Relaxed structures from a DFT study of the (30-34) twin boundary in WC-type WC

They can include metastable forms and reference structures, such as a clean host or a free molecule. Learned potentials proposed many of the starting structures, and made any amorphous part.

One form of the boundary (44 C and 44 W atoms), relaxed in r2SCAN:
88
Lattice="2.9127 0 0 0 13.1975 0 0 0 24.4155" pbc="T T T"
C 0.728 1.294 0.241
W 0.728 3.464 0.32
C 2.184 10.721 0.73
W 2.184 12.906 0.741
C 0.728 6.999 1.442
W 0.728 9.202 1.367
C 2.184 3.201 1.919
W 2.184 5.421 1.977
C 0.728 12.608 2.25
W 0.728 1.581 2.469
W 2.184 11.196 2.914
C 2.184 9.002 3.011
C 0.728 5.145 3.578
W 0.728 7.393 3.616
C 2.184 1.398 3.982
W 2.184 3.511 4.102
C 2.184 11.987 4.907
W 2.184 9.669 5.06
W 0.728 0.402 5.24
C 2.184 6.979 5.244
C 0.728 3.15 5.594
W 0.728 5.335 5.801
W 0.728 7.976 6.606
C 0.728 10.155 6.551
C 2.184 0.775 6.912
W 2.184 11.723 7.016
W 0.728 2.369 7.498
C 0.728 4.596 7.752
W 2.184 6.048 8.235
C 2.184 8.245 8.223
C 0.728 12.022 8.634
W 0.728 9.811 8.726
W 2.184 0.386 9.146
C 2.184 2.567 9.15
W 0.728 4.118 9.774
C 0.728 6.336 9.863
C 2.184 10.085 10.332
W 2.184 7.89 10.384
C 0.728 0.645 10.779
W 0.728 11.656 10.835
W 2.184 2.205 11.337
C 2.184 4.404 11.413
W 0.728 5.942 11.995
C 0.728 8.153 12.005
C 2.184 11.903 12.448
W 2.184 9.733 12.527
W 0.728 0.292 12.949
C 0.728 2.476 12.938
W 2.184 3.996 13.575
C 2.184 6.199 13.649
C 0.728 9.996 14.127
W 0.728 7.776 14.185
C 2.184 0.59 14.458
W 2.184 11.617 14.677
W 0.728 2.001 15.122
C 0.728 4.195 15.219
W 2.184 5.805 15.823
C 2.184 8.053 15.786
C 0.728 11.8 16.19
W 0.728 9.686 16.31
C 0.728 1.211 17.115
W 0.728 3.528 17.268
W 2.184 12.796 17.448
C 0.728 6.218 17.452
C 2.184 10.048 17.802
W 2.184 7.863 18.009
C 2.184 3.043 18.759
W 2.184 5.222 18.814
C 0.728 12.422 19.12
W 0.728 1.475 19.224
W 2.184 10.828 19.706
C 2.184 8.602 19.959
C 0.728 4.952 20.431
W 0.728 7.149 20.443
C 2.184 1.175 20.841
W 2.184 3.386 20.934
C 0.728 10.63 21.357
W 0.728 12.811 21.353
W 2.184 9.079 21.981
C 2.184 6.861 22.071
C 0.728 3.112 22.539
W 0.728 5.307 22.591
W 2.184 1.542 23.042
C 2.184 12.553 22.987
W 0.728 10.992 23.544
C 0.728 8.794 23.62
C 2.184 5.045 24.213
W 2.184 7.256 24.202

One form of the boundary (44 C and 44 W atoms), relaxed in r2SCAN:
88
Lattice="2.9127 0 0 0 13.1975 0 0 0 24.6797" pbc="T T T"
C 0 6.964 0.392
W 0 9.167 0.419
C 1.456 3.185 0.814
W 1.456 5.385 0.872
W 0 1.633 1.349
C 0 12.633 1.389
W 1.456 11.064 2.019
C 1.456 8.912 2.072
C 0 5.129 2.466
W 0 7.341 2.573
C 1.456 1.376 2.959
W 1.456 3.549 2.99
W 0 13.005 3.518
C 0 10.812 3.696
C 1.456 7.086 4.116
W 1.456 9.308 4.342
C 0 3.224 4.555
W 0 5.483 4.619
C 1.456 12.831 5.048
W 1.456 1.683 5.11
W 0 11.601 5.935
C 0 9.152 6.058
C 1.456 5.063 6.156
W 0 3.454 6.708
C 0 8.232 7.194
W 0 6.034 7.41
C 1.456 12.054 7.63
W 1.456 9.767 7.732
W 0 0.416 8.211
C 0 2.619 8.528
C 1.456 6.348 8.982
W 1.456 4.126 9.051
W 0 7.923 9.41
C 0 10.116 9.351
C 1.456 0.634 9.863
W 1.456 11.672 9.855
W 0 2.2 10.546
C 0 4.414 10.637
C 1.456 8.182 11.032
W 1.456 5.983 11.12
W 0 9.749 11.541
C 0 11.935 11.505
W 1.456 0.289 12.101
C 1.456 2.479 12.182
C 0 6.234 12.731
W 0 4.031 12.759
W 1.456 7.813 13.212
C 1.456 10.012 13.154
C 0 0.564 13.729
W 0 11.565 13.689
W 1.456 2.134 14.359
C 1.456 4.286 14.412
C 0 8.068 14.806
W 0 5.856 14.913
W 1.456 9.649 15.33
C 1.456 11.822 15.299
W 0 0.192 15.858
C 0 2.385 16.036
C 1.456 6.111 16.456
W 1.456 3.889 16.682
C 0 9.974 16.895
W 0 7.714 16.959
C 1.456 0.366 17.388
W 1.456 11.514 17.45
W 0 1.596 18.275
C 0 4.045 18.398
C 1.456 8.134 18.496
W 0 9.744 19.048
C 0 4.965 19.533
W 0 7.163 19.75
C 1.456 1.144 19.97
W 1.456 3.431 20.072
W 0 12.781 20.551
C 0 10.578 20.868
C 1.456 6.849 21.322
W 1.456 9.072 21.39
C 0 3.082 21.69
W 0 5.275 21.749
W 1.456 1.525 22.195
C 1.456 12.563 22.203
W 0 10.997 22.886
C 0 8.783 22.977
C 1.456 5.016 23.372
W 1.456 7.214 23.46
C 0 1.263 23.845
W 0 3.449 23.881
W 1.456 12.909 24.441
C 1.456 10.718 24.522

One form of the boundary (44 C and 44 W atoms), relaxed in r2SCAN:
88
Lattice="2.9127 0 0 0 13.1975 0 0 0 24.1734" pbc="T T T"
C 0.728 8.095 0.298
W 0.728 10.271 0.33
C 2.184 4.346 0.763
W 2.184 6.532 0.792
W 0.728 2.801 1.311
C 0.728 0.584 1.352
C 2.184 10.005 1.938
W 2.184 12.196 1.926
C 0.728 6.279 2.387
W 0.728 8.418 2.496
C 2.184 2.553 2.919
W 2.184 4.786 2.933
W 0.728 0.963 3.491
C 0.728 11.875 3.508
C 2.184 8.142 4.034
W 2.184 10.291 4.172
C 0.728 4.622 4.505
W 0.728 6.765 4.889
W 2.184 3.013 5.009
C 2.184 0.633 5.077
W 0.728 12.205 5.583
C 0.728 10.158 5.936
W 0.728 1.33 6.606
C 0.728 3.437 6.607
C 2.184 7.109 6.674
W 2.184 4.966 6.958
W 0.728 8.646 7.326
C 0.728 10.927 7.327
W 2.184 12.435 8.046
C 2.184 1.476 8.163
C 0.728 5.222 8.56
W 0.728 3.041 8.7
C 2.184 8.919 8.976
W 2.184 6.764 9.065
W 0.728 10.493 9.559
C 0.728 12.69 9.663
W 2.184 1.071 10.255
C 2.184 3.298 10.271
C 0.728 7.04 10.691
W 0.728 4.861 10.767
W 2.184 8.589 11.216
C 2.184 10.769 11.213
W 0.728 12.328 11.81
C 0.728 1.344 11.858
W 2.184 2.926 12.416
C 2.184 5.103 12.385
C 0.728 8.852 12.85
W 0.728 6.666 12.879
W 2.184 10.396 13.398
C 2.184 12.613 13.439
W 0.728 1.002 14.013
C 0.728 3.193 14.025
C 2.184 6.918 14.474
W 2.184 4.78 14.582
W 0.728 8.411 15.02
C 0.728 10.644 15.005
C 2.184 1.323 15.595
W 2.184 12.235 15.577
C 0.728 5.056 16.12
W 0.728 2.907 16.258
C 2.184 8.576 16.592
W 2.184 6.432 16.976
W 0.728 10.184 17.095
C 0.728 12.564 17.164
W 2.184 0.993 17.67
C 2.184 3.039 18.023
C 2.184 9.761 18.694
W 2.184 11.868 18.693
C 0.728 6.088 18.76
W 0.728 8.232 19.045
C 2.184 2.271 19.413
W 2.184 4.551 19.413
W 0.728 0.762 20.133
C 0.728 11.721 20.249
C 2.184 7.976 20.647
W 2.184 10.157 20.787
C 0.728 4.278 21.062
W 0.728 6.434 21.152
W 2.184 2.705 21.646
C 2.184 0.508 21.75
W 0.728 12.126 22.341
C 0.728 9.899 22.358
C 2.184 6.157 22.778
W 2.184 8.336 22.854
C 0.728 2.428 23.299
W 0.728 4.609 23.303
W 2.184 0.869 23.897
C 2.184 11.853 23.945

The cleaved cell (44 C and 44 W atoms), relaxed in r2SCAN:
88
Lattice="2.9127 0 0 0 13.1975 0 0 0 37.4155" pbc="T T F"
C 2.201 3.374 7.047
W 0.745 4.848 6.978
C 2.201 6.552 7.011
W 0.745 8.023 7.571
C 0.745 10.234 7.594
C 2.201 0.72 8.098
W 2.201 11.679 8.074
W 0.745 2.253 8.369
C 0.745 4.672 8.855
W 2.201 6.168 9.194
C 2.201 8.294 9.19
W 0.745 9.844 9.711
C 0.745 12.006 9.684
C 2.201 2.586 10.141
W 2.201 0.392 10.172
W 0.745 4.133 10.781
C 0.745 6.39 10.841
C 2.201 10.114 11.349
W 2.201 7.916 11.381
C 0.745 0.674 11.8
W 0.745 11.663 11.858
W 2.201 2.22 12.331
C 2.201 4.432 12.401
W 0.745 5.976 12.983
C 0.745 8.177 13.01
W 2.201 9.751 13.537
C 2.201 11.922 13.475
C 0.745 2.501 13.945
W 0.745 0.311 13.963
W 2.201 4.024 14.566
C 2.201 6.226 14.641
C 0.745 10.017 15.139
W 0.745 7.801 15.186
C 2.201 0.613 15.471
W 2.201 11.637 15.691
W 0.745 2.037 16.12
C 0.745 4.224 16.211
W 2.201 5.826 16.815
C 2.201 8.075 16.79
C 0.745 11.823 17.204
W 0.745 9.707 17.325
C 0.745 1.234 18.122
W 0.745 3.543 18.264
C 0.745 6.23 18.438
W 2.201 12.826 18.456
C 2.201 10.063 18.816
W 2.201 7.868 19.003
C 2.201 3.068 19.76
W 2.201 5.247 19.808
C 0.745 12.454 20.132
W 0.745 1.504 20.23
W 2.201 10.868 20.715
C 2.201 8.644 20.953
C 0.745 4.983 21.425
W 0.745 7.195 21.433
C 2.201 1.206 21.856
W 2.201 3.42 21.931
C 0.745 10.672 22.376
W 0.745 12.849 22.37
W 2.201 9.121 22.978
C 2.201 6.897 23.058
C 0.745 3.14 23.539
W 0.745 5.345 23.572
C 2.201 12.588 24.018
W 2.201 1.577 24.051
C 0.745 8.833 24.618
W 0.745 11.036 24.567
C 2.201 5.074 25.195
W 2.201 7.289 25.184
C 0.745 1.308 25.678
W 0.745 3.513 25.713
C 2.201 10.759 26.172
W 2.201 12.952 26.195
C 0.745 7.019 26.839
W 0.745 9.202 26.776
C 2.201 3.249 27.363
W 2.201 5.447 27.36
W 0.745 1.675 27.852
C 0.745 12.668 27.88
W 2.201 11.114 28.322
C 2.201 8.933 28.445
C 0.745 5.153 28.954
W 0.745 7.379 28.97
W 2.201 3.599 29.429
C 2.201 1.453 29.473
W 0.745 13.033 29.92
W 2.201 9.499 30.438
C 2.201 11.501 30.437

The cleaved cell (44 C and 44 W atoms, net moment 0.6 μB), relaxed in r2SCAN:
88
Lattice="2.9127 0 0 0 13.1975 0 0 0 37.4155" pbc="T T F"
C 2.184 11.51 6.741
C 2.184 12.808 6.946
W 2.184 9.658 7.287
W 0.728 0.886 7.759
C 0.728 2.947 7.798
W 0.728 4.888 8.274
C 2.184 6.416 8.286
W 0.728 7.904 8.847
C 0.728 10.148 8.779
W 2.184 11.81 9.225
C 2.184 0.886 9.376
W 0.728 2.428 9.974
C 0.728 4.571 10.159
C 2.184 8.279 10.49
W 2.184 6.096 10.551
C 0.728 12.053 10.876
W 0.728 9.85 10.962
W 2.184 0.42 11.497
C 2.184 2.619 11.574
W 0.728 4.183 12.182
C 0.728 6.391 12.174
C 2.184 10.126 12.597
W 2.184 7.938 12.674
C 0.728 0.675 13.124
W 0.728 11.682 13.129
W 2.184 2.241 13.704
C 2.184 4.458 13.778
W 0.728 6.011 14.336
C 0.728 8.205 14.309
W 2.184 9.774 14.828
C 2.184 11.934 14.757
W 0.728 0.319 15.28
C 0.728 2.516 15.293
W 2.184 4.046 15.925
C 2.184 6.252 15.979
C 0.728 10.038 16.439
W 0.728 7.831 16.507
C 2.184 0.622 16.79
W 2.184 11.652 16.996
W 0.728 2.039 17.457
C 0.728 4.241 17.557
C 2.184 8.103 18.109
W 2.184 5.856 18.153
C 0.728 11.841 18.513
W 0.728 9.733 18.636
C 0.728 1.24 19.453
W 0.728 3.554 19.6
C 0.728 6.264 19.772
W 2.184 12.83 19.782
C 2.184 10.095 20.133
W 2.184 7.904 20.329
C 2.184 3.076 21.09
W 2.184 5.261 21.132
C 0.728 12.462 21.464
W 0.728 1.508 21.561
W 2.184 10.879 22.041
C 2.184 8.661 22.283
C 0.728 4.991 22.746
W 0.728 7.209 22.753
C 2.184 1.211 23.188
W 2.184 3.423 23.257
C 0.728 10.685 23.71
W 0.728 12.856 23.708
W 2.184 9.139 24.305
C 2.184 6.908 24.372
C 0.728 3.14 24.867
W 0.728 5.348 24.885
W 2.184 1.581 25.388
C 2.184 12.594 25.364
C 0.728 8.849 25.939
W 0.728 11.054 25.916
C 2.184 5.068 26.494
W 2.184 7.297 26.482
C 0.728 1.319 27.036
W 0.728 3.501 27.036
C 2.184 10.777 27.57
W 2.184 12.962 27.562
C 0.728 7.017 28.126
W 0.728 9.21 28.095
W 2.184 5.448 28.632
C 2.184 3.22 28.668
W 0.728 1.672 29.217
C 0.728 12.656 29.178
W 2.184 11.125 29.625
C 2.184 8.938 29.73
W 0.728 7.386 30.164
C 0.728 5.204 30.268
W 2.184 3.655 30.674
